Relaxed point defects in Hf7TiO16 (P-1)

Each is one defect in a periodic cell, named by the atoms that it adds and removes. Nearby atoms may have rearranged, and its site needn't be the most stable one. Unless it was free, the lattice is the bulk crystal's, which may come from another functional.

One Hf vacancy (Hf27O64Ti4, charge -3, atomic moments summing to 0.9 μB), loosely relaxed in r2SCAN:
95
Lattice="5.0514 -3.9134 -7.8987 -6.2215 -8.1871 0.0004 -5.5489 4.2761 -7.8934" pbc="T T T"
O -2.327 -2.612 -14.984
O -5.435 -6.627 -14.858
O -2.272 0.053 -13.959
O -5.471 -3.918 -13.903
Hf -6.486 -7.74 -13.56
Hf -3.347 -3.657 -13.592
O -1.427 -4.343 -12.986
O -4.522 -8.396 -12.945
Hf -3.151 -0.509 -12.135
Hf -6.36 -4.69 -12.01
O -4.105 -5.036 -11.946
O -0.986 -0.939 -11.925
O -2.867 -2.631 -11.784
O -5.982 -6.745 -11.717
Hf -3.786 -7.104 -11.566
Hf -0.695 -3.02 -11.57
O -2.66 -8.776 -10.957
O -4.851 -0.621 -11.01
O 0.398 -4.757 -10.942
O -7.91 -4.841 -10.787
O -5.555 -3.33 -10.75
O -2.432 0.785 -10.736
Hf -3.59 -4.002 -10.149
Hf -0.533 0.111 -10.099
O -4.761 2.121 -10.057
O -2.595 -6.003 -9.994
O 0.454 -1.942 -9.995
O -1.552 -3.694 -9.762
O -7.909 -1.812 -9.841
O -4.647 -7.828 -9.748
Ti -0.493 -5.845 -9.666
Hf -3.687 -9.898 -9.573
Ti -8.952 -5.711 -9.63
Hf -5.903 -1.657 -9.585
O -9.979 -3.88 -9.496
O -1.761 -10.53 -8.996
O 1.305 -6.415 -9.027
O -3.96 -2.358 -8.992
O -7.126 -6.484 -8.924
O -4.655 -5.095 -8.831
O -1.561 -1 -8.773
Hf -3.467 -6.763 -8.185
Hf -8.825 -2.713 -8.241
Hf -0.402 -2.69 -8.174
Hf -5.645 1.429 -8.217
O -1.313 -7.149 -8.027
O 1.801 -3.054 -8.004
O -6.598 -3.046 -7.956
O -3.501 1.02 -8.008
O -0.097 -4.753 -7.86
O -3.213 -8.838 -7.773
O -8.464 -4.785 -7.775
O -5.406 -0.647 -7.797
Hf 2.147 -5.096 -7.661
Hf -1.069 -9.247 -7.579
Hf -6.321 -5.124 -7.625
Hf -3.251 -1.057 -7.601
O -5.152 -6.818 -7.018
O -2.07 -2.715 -6.968
O -2.754 -5.42 -6.834
O 0.375 -1.364 -6.845
O -4.927 2.697 -6.788
O -8.025 -1.438 -6.744
Hf -0.799 -6.024 -6.305
Ti -6.23 -2.062 -6.155
Hf -2.999 2.044 -6.219
O -5.215 -4.086 -6.078
Ti 2.18 -1.903 -6.121
O -2.065 0.022 -6.019
O 1.242 -5.893 -5.857
O -1.959 -10.052 -5.786
O -7.159 -5.865 -5.809
O -4.157 -1.809 -5.8
Hf -6.157 -7.893 -5.629
Hf -3.184 -3.817 -5.613
O -4.314 -8.695 -5.112
O -1.751 -7.389 -5.105
O -1.209 -4.498 -5.039
O 1.272 -3.127 -4.93
O -7.114 -3.072 -4.847
O -4.058 0.971 -4.807
Hf -5.995 -4.866 -4.219
Hf -2.903 -0.713 -4.201
O -3.92 -4.998 -4.052
O -0.699 -1.112 -4.085
O -5.903 -6.879 -3.831
O -2.599 -2.749 -3.83
Hf -0.411 -3.162 -3.701
O -2.203 0.541 -2.817
O -5.363 -3.478 -2.748
Hf -0.094 -0.052 -2.292
Hf -3.356 -4.239 -2.242
O -1.254 -3.86 -1.898
O -1.224 -1.153 -0.917
O -4.415 -5.225 -0.819

One Ti vacancy (Hf28O64Ti3, charge -4), loosely relaxed in r2SCAN:
95
Lattice="5.0514 -3.9134 -7.8987 -6.2215 -8.1871 0.0004 -5.5489 4.2761 -7.8934" pbc="T T T"
O -2.345 -2.593 -14.956
O -5.45 -6.641 -14.872
O -5.435 -3.913 -13.937
O -2.343 0.185 -13.945
Hf -3.362 -3.678 -13.592
Hf -6.506 -7.744 -13.525
O -1.407 -4.361 -13.001
O -4.559 -8.406 -12.909
Hf -6.354 -4.633 -12.077
Hf -3.148 -0.529 -12.114
O -4.045 -5.049 -11.962
O -0.94 -1.001 -12.045
O -2.852 -2.646 -11.788
O -5.979 -6.7 -11.728
Hf -3.797 -7.114 -11.585
Hf -0.675 -2.994 -11.589
O -2.636 -8.809 -10.993
O -4.875 -0.597 -10.996
O 0.412 -4.764 -10.936
O -7.898 -4.605 -10.94
O -5.476 -3.311 -10.794
O -2.384 0.669 -10.84
Hf -3.577 -4.007 -10.155
Hf -0.638 0.221 -10.077
O -2.545 -6.014 -10.001
O 0.457 -1.952 -9.991
O -7.957 -1.949 -9.987
O -4.598 -7.831 -9.774
O -1.53 -3.712 -9.769
Ti -0.515 -5.792 -9.663
Hf -3.703 -9.858 -9.583
Hf -5.9 -1.686 -9.594
O -1.791 -10.514 -8.999
O 1.292 -6.405 -9.025
O -3.95 -2.337 -9.026
O -6.928 -6.538 -8.799
O -4.609 -5.072 -8.806
O -1.555 -1.012 -8.748
Hf -3.473 -6.765 -8.186
Hf -8.828 -2.805 -8.19
Hf -0.408 -2.684 -8.188
Hf -5.636 1.437 -8.21
O -1.319 -7.165 -8.015
O -6.562 -3.044 -8.012
O 1.788 -3.041 -7.969
O -0.118 -4.765 -7.859
O -3.615 0.943 -7.877
O -3.224 -8.837 -7.779
O -5.462 -0.696 -7.796
Hf -1.054 -9.245 -7.604
Hf -6.344 -5.128 -7.616
Hf 2.084 -5.118 -7.621
Hf -3.275 -1.041 -7.612
O -8.438 -4.663 -7.536
O -2.07 -2.731 -6.977
O -5.07 -6.794 -6.921
O -2.731 -5.421 -6.84
O -8.012 -1.447 -6.784
O 0.413 -1.376 -6.833
O -4.952 2.743 -6.799
Hf -3.006 2.07 -6.286
Hf -0.839 -6.13 -6.221
Ti -6.215 -2.038 -6.18
Ti 2.204 -2.046 -6.142
O -5.173 -4.084 -6.035
O -2.058 0.006 -6.047
O -1.97 -10.002 -5.812
O -7.138 -5.92 -5.76
O 1.214 -5.902 -5.845
O -4.133 -1.799 -5.804
Hf -6.2 -7.915 -5.686
Hf -3.123 -3.816 -5.646
O -4.294 -8.687 -5.065
O -1.201 -4.484 -5.047
O -1.898 -7.192 -4.89
O -7.119 -3.09 -4.877
O 1.23 -3.096 -4.931
O -4.038 0.96 -4.806
Hf -6.006 -4.841 -4.241
Hf -2.913 -0.708 -4.237
O -0.747 -1.09 -4.128
O -3.868 -5.192 -4.023
O -5.723 -6.934 -3.871
O -2.628 -2.777 -3.825
Hf -0.426 -3.147 -3.65
Hf -3.516 -7.404 -3.613
O -5.309 -3.475 -2.815
O -2.187 0.548 -2.829
Hf -3.379 -4.201 -2.21
Hf -0.208 -0.118 -2.239
O 0.504 -2.105 -2.133
O -1.33 -3.953 -1.859
O -4.492 -7.821 -1.808
O -4.378 -5.202 -0.809
O -1.293 -1.09 -0.806

One Ti vacancy (Hf28O64Ti3, charge -3, atomic moments summing to 0.8 μB), loosely relaxed in r2SCAN:
95
Lattice="5.0514 -3.9134 -7.8987 -6.2215 -8.1871 0.0004 -5.5489 4.2761 -7.8934" pbc="T T T"
O -2.349 -2.587 -14.953
O -5.445 -6.637 -14.88
O -5.437 -3.9 -13.944
O -2.337 0.188 -13.934
Hf -3.373 -3.664 -13.591
Hf -6.498 -7.732 -13.542
O -1.413 -4.353 -13.001
O -4.547 -8.396 -12.933
Hf -6.349 -4.631 -12.077
Hf -3.153 -0.521 -12.112
O -4.05 -5.041 -11.966
O -0.93 -0.997 -12.028
O -2.847 -2.634 -11.785
O -5.977 -6.709 -11.729
Hf -3.794 -7.104 -11.602
Hf -0.68 -3.019 -11.593
O -2.643 -8.799 -10.986
O -4.853 -0.574 -10.983
O 0.409 -4.764 -10.936
O -7.891 -4.619 -10.927
O -5.477 -3.297 -10.801
O -2.321 0.666 -10.808
Hf -3.587 -3.998 -10.158
Hf -0.575 0.09 -10.139
O -2.561 -6.014 -10.001
O 0.451 -1.953 -9.995
O -7.953 -1.949 -9.98
O -4.616 -7.832 -9.787
O -1.532 -3.72 -9.768
Ti -0.512 -5.794 -9.655
Hf -3.697 -9.865 -9.582
Hf -5.896 -1.676 -9.599
O -1.789 -10.509 -9
O 1.293 -6.398 -9.023
O -3.954 -2.335 -9.024
O -4.644 -5.069 -8.821
O -1.553 -1.025 -8.76
O -6.923 -6.619 -8.723
Hf -3.465 -6.763 -8.221
Hf -8.829 -2.792 -8.195
Hf -0.413 -2.699 -8.176
Hf -5.638 1.441 -8.209
O -1.322 -7.158 -8.024
O -6.559 -3.019 -8.002
O 1.787 -3.037 -7.963
O -0.126 -4.772 -7.85
O -3.609 0.944 -7.883
O -3.227 -8.827 -7.788
O -5.459 -0.689 -7.79
Hf -1.053 -9.237 -7.607
Hf 2.087 -5.116 -7.615
Hf -6.328 -5.047 -7.562
O -8.405 -4.691 -7.586
Hf -3.278 -1.047 -7.61
O -5.179 -6.838 -7.062
O -2.08 -2.745 -6.982
O -2.777 -5.462 -6.814
O -8.016 -1.437 -6.78
O 0.397 -1.39 -6.819
O -4.943 2.741 -6.798
Hf -3.005 2.063 -6.284
Hf -0.842 -6.134 -6.216
Ti -6.219 -2.008 -6.174
Ti 2.207 -2.035 -6.149
O -5.173 -4.113 -6.037
O -2.066 0.001 -6.048
O -1.966 -9.995 -5.815
O -7.134 -5.912 -5.754
O 1.214 -5.883 -5.824
O -4.142 -1.809 -5.802
Hf -6.224 -7.928 -5.676
Hf -3.121 -3.823 -5.636
O -4.289 -8.648 -5.1
O -1.198 -4.481 -5.053
O -1.891 -7.193 -4.873
O -7.108 -3.089 -4.882
O 1.255 -3.074 -4.904
O -4.041 0.96 -4.808
Hf -6.008 -4.842 -4.217
Hf -2.919 -0.711 -4.23
O -0.746 -1.087 -4.127
O -3.869 -5.19 -4.013
O -5.723 -6.935 -3.877
O -2.629 -2.777 -3.823
Hf -0.427 -3.142 -3.652
Hf -3.51 -7.405 -3.606
O -5.31 -3.471 -2.807
O -2.189 0.546 -2.826
Hf -3.375 -4.197 -2.206
Hf -0.208 -0.113 -2.234
O 0.507 -2.099 -2.134
O -1.323 -3.951 -1.861
O -4.488 -7.821 -1.805
O -4.375 -5.202 -0.808
O -1.289 -1.085 -0.801

One interstitial Hf atom (Hf29O64Ti4, charge +4), loosely relaxed in r2SCAN:
97
Lattice="5.0514 -3.9134 -7.8987 -6.2215 -8.1871 0.0004 -5.5489 4.2761 -7.8934" pbc="T T T"
O -5.445 -6.64 -14.894
O -2.322 -2.574 -14.933
O -5.411 -3.908 -13.936
O -2.282 0.188 -13.751
Hf -6.443 -7.806 -13.622
Hf -3.31 -3.721 -13.618
O -1.371 -4.374 -13.002
O -4.575 -8.362 -12.859
Hf -8.702 -6.117 -12.198
Hf -6.166 -4.525 -12.11
Hf -3.216 -0.786 -12.109
O -4.128 -5.093 -11.954
O -1.032 -1.001 -11.871
O -6.431 -6.633 -11.837
O -2.871 -2.769 -11.769
Hf -3.641 -7.078 -11.602
Hf -0.675 -3.056 -11.571
O -2.587 -8.777 -11.024
O -4.861 -0.634 -10.98
O 0.437 -4.768 -10.893
O -8.041 -4.745 -10.922
O -5.505 -3.348 -10.7
O -2.507 0.756 -10.697
Hf -3.569 -4.02 -10.115
Hf -0.5 0.081 -10.136
O -2.55 -6.001 -9.999
O -7.926 -1.943 -9.976
O 0.475 -1.946 -9.994
O -4.714 2.182 -9.952
O -4.663 -7.76 -9.9
Hf -3.679 -9.88 -9.788
O -1.526 -3.719 -9.749
Ti -0.483 -5.813 -9.645
Hf -5.861 -1.686 -9.537
Ti -8.995 -5.8 -9.255
O -1.79 -10.497 -9.032
O -7.166 -6.396 -8.989
O 1.328 -6.409 -8.978
O -3.928 -2.351 -9.003
O -4.64 -5.092 -8.786
O -1.538 -0.974 -8.787
Hf -0.471 -2.759 -8.254
Hf -3.483 -6.71 -8.211
Hf -5.671 1.395 -8.171
Hf -8.778 -2.684 -8.149
O -1.351 -7.2 -8.005
O -6.578 -3.062 -7.957
O 1.785 -3.056 -8.019
O -3.435 1.064 -7.987
O -3.339 -8.819 -7.936
O -0.098 -4.798 -7.831
O -5.349 -0.649 -7.761
Hf -0.991 -9.228 -7.687
O -8.517 -4.762 -7.703
Hf -6.279 -5.125 -7.582
Hf 2.108 -5.148 -7.604
Hf -3.208 -1.069 -7.61
O -5.179 -6.879 -7.017
O -2.068 -2.73 -7.011
O 0.304 -1.315 -6.88
O -2.749 -5.48 -6.793
O -7.958 -1.44 -6.781
Ti 2.037 -1.739 -6.732
O -4.901 2.625 -6.741
Hf -0.838 -6.134 -6.232
Ti -6.107 -2.033 -6.157
O -5.136 -4.12 -6.056
Hf -2.995 2.029 -6.079
O -2.061 0.013 -6.005
O -2.06 -9.892 -5.941
O 1.255 -5.902 -5.801
O -4.101 -1.816 -5.786
O -7.143 -5.883 -5.744
Hf -3.095 -3.82 -5.659
Hf -6.25 -7.871 -5.597
O -1.143 -4.457 -5.085
O -4.249 -8.712 -5.026
O -7.032 -3.071 -4.87
O -1.841 -7.202 -4.776
O 1.32 -3.049 -4.848
O -4.023 0.948 -4.749
Hf -5.932 -4.788 -4.229
Hf -2.908 -0.781 -4.203
O -0.68 -1.121 -4.051
O -3.81 -5.163 -4.02
O -5.648 -6.898 -3.831
O -2.593 -2.811 -3.818
Hf -0.407 -3.201 -3.697
Hf -3.52 -7.203 -3.61
O -2.125 0.534 -2.879
O -5.262 -3.475 -2.78
Hf -3.31 -4.141 -2.205
Hf -0.187 -0.1 -2.209
O -4.356 -7.997 -1.784
O -1.243 -3.904 -1.843
O -4.325 -5.237 -0.834
O -1.228 -1.134 -0.823

One interstitial Hf atom (Hf29O64Ti4, charge +3, atomic moments summing to 0.9 μB), loosely relaxed in r2SCAN:
97
Lattice="5.0514 -3.9134 -7.8987 -6.2215 -8.1871 0.0004 -5.5489 4.2761 -7.8934" pbc="T T T"
O -5.431 -6.635 -14.902
O -2.311 -2.548 -14.921
O -5.382 -3.87 -13.94
O -2.305 0.325 -13.791
Hf -6.433 -7.772 -13.614
Hf -3.3 -3.701 -13.62
O -1.376 -4.378 -12.991
O -4.569 -8.364 -12.867
Hf -8.716 -6.083 -12.223
Hf -6.16 -4.538 -12.127
Hf -3.239 -0.742 -12.118
O -4.116 -5.091 -11.96
O -1.059 -0.98 -11.913
O -6.375 -6.648 -11.804
O -2.884 -2.747 -11.769
Hf -3.66 -7.089 -11.586
Hf -0.688 -3.042 -11.57
O -2.598 -8.784 -11.011
O -4.865 -0.652 -10.964
O 0.429 -4.762 -10.896
O -8.021 -4.738 -10.913
O -5.507 -3.357 -10.694
O -2.508 0.774 -10.699
Hf -3.574 -4.025 -10.109
Hf -0.509 0.089 -10.147
O -2.555 -6.014 -9.998
O -7.927 -1.942 -9.973
O 0.448 -1.924 -10.027
O -4.665 -7.774 -9.873
O -4.711 2.182 -9.949
O -1.531 -3.724 -9.757
Hf -3.698 -9.881 -9.733
Ti -0.504 -5.808 -9.645
Hf -5.866 -1.696 -9.53
Ti -8.992 -5.795 -9.273
O -1.766 -10.511 -9.035
O -7.166 -6.405 -8.981
O 1.321 -6.406 -8.99
O -3.936 -2.361 -8.991
O -4.632 -5.108 -8.78
O -1.547 -0.97 -8.791
Hf -3.475 -6.752 -8.198
Hf -8.778 -2.68 -8.151
Hf -0.446 -2.732 -8.242
Hf -5.666 1.406 -8.167
O 1.769 -3.108 -8.138
O -1.323 -7.178 -8.014
O -6.579 -3.067 -7.95
O -3.439 1.069 -7.983
O -3.265 -8.839 -7.923
O -0.119 -4.795 -7.833
O -5.35 -0.645 -7.761
Hf -1.01 -9.215 -7.685
O -8.516 -4.762 -7.71
Hf -6.275 -5.138 -7.584
Hf 2.092 -5.13 -7.645
Hf -3.212 -1.072 -7.605
O -5.177 -6.889 -7.022
O -2.085 -2.744 -7.024
O 0.312 -1.379 -6.854
O -2.757 -5.497 -6.782
O -7.953 -1.425 -6.786
Ti 2.114 -1.888 -6.664
O -4.908 2.653 -6.744
Hf -0.832 -6.122 -6.231
Ti -6.117 -2.041 -6.147
Hf -2.994 2.027 -6.087
O -5.146 -4.124 -6.049
O -2.066 -0.001 -6.006
O -1.932 -9.832 -5.879
O -7.145 -5.896 -5.756
O 1.266 -5.858 -5.817
O -4.113 -1.821 -5.787
Hf -3.101 -3.822 -5.661
Hf -6.226 -7.933 -5.632
O -1.157 -4.456 -5.075
O -4.244 -8.696 -5.001
O -7.051 -3.081 -4.87
O -1.828 -7.19 -4.772
O 1.284 -3.086 -4.799
O -4.038 0.948 -4.764
Hf -5.95 -4.813 -4.226
Hf -2.912 -0.77 -4.197
O -3.821 -5.169 -4.016
O -0.691 -1.133 -4.044
O -5.655 -6.911 -3.842
O -2.609 -2.809 -3.819
Hf -0.422 -3.205 -3.678
Hf -3.517 -7.213 -3.618
O -2.125 0.55 -2.888
O -5.274 -3.476 -2.787
Hf -3.323 -4.143 -2.209
Hf -0.186 -0.093 -2.223
O -4.349 -8.003 -1.787
O -1.253 -3.905 -1.83
O -4.327 -5.232 -0.836
O -1.232 -1.145 -0.849

One interstitial Ti atom (Hf28O64Ti5, charge +4), loosely relaxed in r2SCAN:
97
Lattice="5.0514 -3.9134 -7.8987 -6.2215 -8.1871 0.0004 -5.5489 4.2761 -7.8934" pbc="T T T"
O -2.327 -2.594 -14.982
O -5.493 -6.595 -14.837
O -2.303 0.09 -14.001
O -5.457 -3.927 -13.928
Hf -6.479 -7.8 -13.55
Hf -3.329 -3.68 -13.597
O -1.392 -4.345 -13.006
O -4.555 -8.397 -12.89
Hf -3.174 -0.674 -12.194
Ti -8.919 -5.859 -12.068
Hf -6.158 -4.559 -12.086
O -4.057 -4.991 -11.961
O -1.015 -0.909 -11.921
O -2.841 -2.666 -11.778
O -5.986 -6.655 -11.735
Hf -3.767 -7.044 -11.586
Hf -0.682 -3.023 -11.585
O -2.631 -8.737 -11.01
O -4.812 -0.582 -11.018
O -8.029 -4.729 -10.892
O 0.421 -4.74 -10.901
O -2.416 0.899 -10.854
O -5.523 -3.335 -10.694
Hf -3.569 -3.996 -10.118
Hf -0.464 0.128 -10.132
O -2.573 -5.997 -9.989
O -7.942 -1.895 -9.959
O 0.456 -1.917 -10.029
O -4.659 2.215 -10.017
O -4.629 -7.808 -9.775
O -1.533 -3.706 -9.769
Hf -3.68 -9.86 -9.747
Ti -0.522 -5.797 -9.658
Hf -5.849 -1.646 -9.563
Ti -8.982 -5.77 -9.245
O -1.8 -10.505 -9.012
O -7.162 -6.375 -8.989
O 1.279 -6.429 -8.999
O -3.934 -2.317 -9.02
O -4.623 -5.082 -8.775
O -1.535 -0.929 -8.796
Hf -0.481 -2.735 -8.271
Hf -3.483 -6.739 -8.185
Hf -5.676 1.428 -8.191
O 1.763 -3.085 -8.112
Hf -8.802 -2.654 -8.135
O -1.36 -7.194 -8.003
O -6.596 -3.029 -7.967
O -3.43 1.088 -8.021
O -3.275 -8.9 -7.76
O -0.12 -4.784 -7.842
O -5.35 -0.61 -7.795
Hf -0.985 -9.22 -7.675
Hf 2.108 -5.172 -7.651
O -8.521 -4.727 -7.714
Hf -6.268 -5.09 -7.584
Hf -3.224 -1.048 -7.612
O -5.188 -6.883 -7.022
O -2.088 -2.721 -7.043
O -2.768 -5.479 -6.768
O -7.99 -1.394 -6.793
O 0.377 -1.395 -6.832
O -4.904 2.685 -6.786
Ti 2.082 -1.99 -6.668
Hf -0.852 -6.125 -6.227
O -5.166 -4.087 -6.051
Ti -6.163 -2.016 -6.147
Hf -2.999 2.049 -6.095
O -2.061 0.016 -6.021
O -7.15 -5.873 -5.772
O 1.242 -5.909 -5.823
O -4.117 -1.798 -5.801
Hf -3.115 -3.791 -5.671
O -2.145 -10.038 -5.593
Hf -6.246 -7.872 -5.619
O -1.133 -4.421 -5.102
O -4.295 -8.652 -4.92
O -7.115 -3.048 -4.894
O 1.4 -2.993 -4.888
O -1.858 -7.203 -4.767
O -4.054 0.951 -4.797
Hf -5.998 -4.754 -4.231
Hf -2.928 -0.753 -4.212
O -0.69 -1.112 -4.067
O -3.832 -5.127 -4.031
O -5.681 -6.856 -3.841
O -2.604 -2.791 -3.831
Hf -0.42 -3.178 -3.707
Hf -3.526 -7.122 -3.597
O -2.131 0.59 -2.918
O -5.287 -3.445 -2.813
Hf -3.327 -4.111 -2.225
Hf -0.192 -0.067 -2.242
O -1.232 -3.883 -1.894
O -4.365 -7.946 -1.789
O -4.387 -5.23 -0.868
O -1.256 -1.178 -0.939

One interstitial Ti atom (Hf28O64Ti5, charge +3, atomic moments summing to 1 μB), loosely relaxed in r2SCAN:
97
Lattice="5.0514 -3.9134 -7.8987 -6.2215 -8.1871 0.0004 -5.5489 4.2761 -7.8934" pbc="T T T"
O -5.442 -6.62 -14.874
O -2.314 -2.526 -14.925
O -5.4 -3.878 -13.933
O -2.331 0.317 -13.86
Hf -6.442 -7.764 -13.558
Hf -3.308 -3.668 -13.6
O -1.386 -4.349 -12.991
O -4.536 -8.388 -12.907
Ti -8.833 -5.992 -12.25
Hf -6.154 -4.558 -12.117
Hf -3.215 -0.671 -12.147
O -4.058 -5.007 -11.961
O -1.026 -0.914 -11.934
O -2.856 -2.671 -11.767
O -6.01 -6.667 -11.739
Hf -3.758 -7.06 -11.578
Hf -0.683 -3.011 -11.578
O -2.634 -8.757 -11.006
O -8.046 -4.782 -10.992
O -4.84 -0.6 -10.971
O 0.42 -4.739 -10.901
O -2.446 0.884 -10.833
O -5.527 -3.344 -10.69
Hf -3.572 -4.001 -10.113
Hf -0.483 0.127 -10.136
O -2.569 -6.006 -9.986
O -7.943 -1.93 -9.977
O 0.449 -1.913 -10.033
O -4.725 2.203 -9.971
O -4.639 -7.808 -9.786
O -1.533 -3.712 -9.768
Hf -3.69 -9.867 -9.707
Ti -0.522 -5.79 -9.654
Hf -5.869 -1.668 -9.544
Ti -9.001 -5.749 -9.337
O -1.769 -10.503 -9.019
O -7.161 -6.372 -9.011
O 1.295 -6.406 -8.989
O -3.947 -2.334 -9.002
O -4.625 -5.092 -8.778
O -1.56 -0.941 -8.817
Hf -0.463 -2.72 -8.254
Hf -3.474 -6.751 -8.183
Hf -5.675 1.43 -8.175
O 1.754 -3.081 -8.105
Hf -8.788 -2.659 -8.143
O -1.341 -7.187 -7.997
O -6.59 -3.039 -7.953
O -3.441 1.094 -8.036
O -3.256 -8.876 -7.814
O -0.133 -4.78 -7.839
O -5.355 -0.613 -7.779
Hf 2.086 -5.125 -7.651
O -8.517 -4.742 -7.748
Hf -1.009 -9.222 -7.643
Hf -6.278 -5.111 -7.594
Hf -3.228 -1.046 -7.616
O -5.187 -6.877 -7.024
O -2.096 -2.724 -7.037
O 0.325 -1.376 -6.852
O -2.766 -5.48 -6.772
O -7.967 -1.384 -6.801
O -4.918 2.697 -6.771
Ti 2.094 -1.926 -6.592
Hf -0.842 -6.112 -6.227
Ti -6.154 -2.025 -6.135
Hf -3.001 2.046 -6.127
O -5.168 -4.097 -6.044
O -2.073 0.014 -6.027
O -7.154 -5.881 -5.775
O 1.25 -5.849 -5.816
O -4.125 -1.8 -5.796
O -1.92 -9.912 -5.71
Hf -3.119 -3.797 -5.665
Hf -6.247 -7.905 -5.639
O -1.157 -4.433 -5.079
O -4.255 -8.686 -5.018
O -7.105 -3.055 -4.879
O -1.838 -7.191 -4.778
O 1.293 -3.02 -4.814
O -4.051 0.961 -4.797
Hf -5.995 -4.779 -4.227
Hf -2.931 -0.746 -4.207
O -0.706 -1.112 -4.058
O -3.84 -5.15 -4.023
O -5.666 -6.895 -3.852
O -2.626 -2.789 -3.824
Hf -0.443 -3.181 -3.678
Hf -3.518 -7.185 -3.634
O -2.138 0.578 -2.894
O -5.291 -3.452 -2.802
Hf -3.347 -4.13 -2.214
Hf -0.202 -0.073 -2.236
O -4.339 -8.007 -1.812
O -1.267 -3.894 -1.849
O -1.259 -1.142 -0.888
O -4.368 -5.234 -0.849

O in place of one Hf atom (Hf27O65Ti4, charge +2), loosely relaxed in r2SCAN:
96
Lattice="5.0514 -3.9134 -7.8987 -6.2215 -8.1871 0.0004 -5.5489 4.2761 -7.8934" pbc="T T T"
O -5.448 -6.679 -14.96
O -2.395 -2.637 -14.965
O -2.319 -0.006 -13.946
Hf -6.547 -7.717 -13.641
Hf -3.467 -3.696 -13.531
O -1.361 -4.328 -13.013
O -4.646 -8.241 -12.876
Hf -3.143 -0.561 -12.13
O -3.896 -5.054 -11.982
O -0.964 -0.805 -11.87
O -2.797 -2.611 -11.773
O -6.723 -5.093 -11.674
Hf -3.638 -7.033 -11.597
O -6.302 -6.402 -11.597
Hf -0.687 -2.996 -11.546
O -2.632 -8.796 -11.008
O -7.85 -4.875 -10.982
O -4.844 -0.609 -10.991
O 0.402 -4.746 -10.928
O -5.426 -3.234 -10.804
O -2.5 0.792 -10.615
Hf -3.589 -4.007 -10.187
O -2.56 -6.021 -9.987
O -7.934 -2.007 -10.014
O 0.461 -1.94 -9.951
Hf -0.523 0.087 -10.028
O -4.68 -7.749 -9.868
O -4.793 2.108 -9.939
O -9.789 -3.91 -9.838
O -1.531 -3.714 -9.747
Hf -3.671 -9.882 -9.622
Ti -0.532 -5.813 -9.637
Hf -5.893 -1.701 -9.572
Ti -9.068 -5.938 -9.439
O -1.723 -10.527 -9.072
O -7.141 -6.393 -8.973
O 1.295 -6.422 -9.03
O -3.925 -2.316 -9.028
O -4.632 -5.058 -8.794
O -1.515 -0.962 -8.69
Hf -3.481 -6.777 -8.214
Hf -8.791 -2.716 -8.174
Hf -0.386 -2.743 -8.166
O -1.335 -7.15 -8.074
Hf -5.734 1.392 -8.144
O -6.589 -3.045 -7.983
O -3.472 1.063 -7.973
O -3.249 -8.825 -7.872
O 1.814 -3.054 -7.949
O -0.099 -4.798 -7.838
O -5.378 -0.656 -7.766
O -8.525 -4.774 -7.747
Hf -1.06 -9.224 -7.602
Hf -6.303 -5.091 -7.585
Hf 2.079 -5.139 -7.617
Hf -3.248 -1.065 -7.572
O -5.223 -6.878 -7.071
O -2.11 -2.77 -7.027
O -2.781 -5.517 -6.771
O -8.006 -1.425 -6.788
O 0.36 -1.416 -6.777
O -4.958 2.7 -6.767
O 0.148 -8.134 -6.259
Hf -0.788 -6.197 -6.239
Ti 2.21 -2.035 -6.191
O -5.142 -4.164 -6.05
Ti -6.179 -1.956 -6.145
Hf -3.026 2.114 -6.12
O -2.088 -10.181 -6.041
O -2.086 0.009 -6.002
O -7.179 -5.87 -5.76
O 1.23 -5.877 -5.765
O -4.128 -1.818 -5.79
Hf -6.219 -7.944 -5.663
Hf -3.122 -3.832 -5.643
O -4.227 -8.626 -5.106
O -1.14 -4.449 -5.099
O -1.924 -7.129 -4.907
O -7.046 -3.088 -4.892
O 1.337 -3.067 -4.864
O -4.036 1.016 -4.754
Hf -5.974 -4.837 -4.228
Hf -2.929 -0.743 -4.193
O -0.689 -1.126 -4.052
O -3.836 -5.187 -4.024
O -5.663 -6.931 -3.857
O -2.609 -2.8 -3.834
Hf -3.498 -7.247 -3.727
Hf -0.417 -3.2 -3.7
O -5.291 -3.469 -2.824
O -2.153 0.525 -2.831
Hf -3.356 -4.166 -2.217
Hf -0.189 -0.113 -2.24
O -1.282 -3.946 -1.865
O -4.375 -5.3 -0.904
O -1.269 -1.176 -0.885
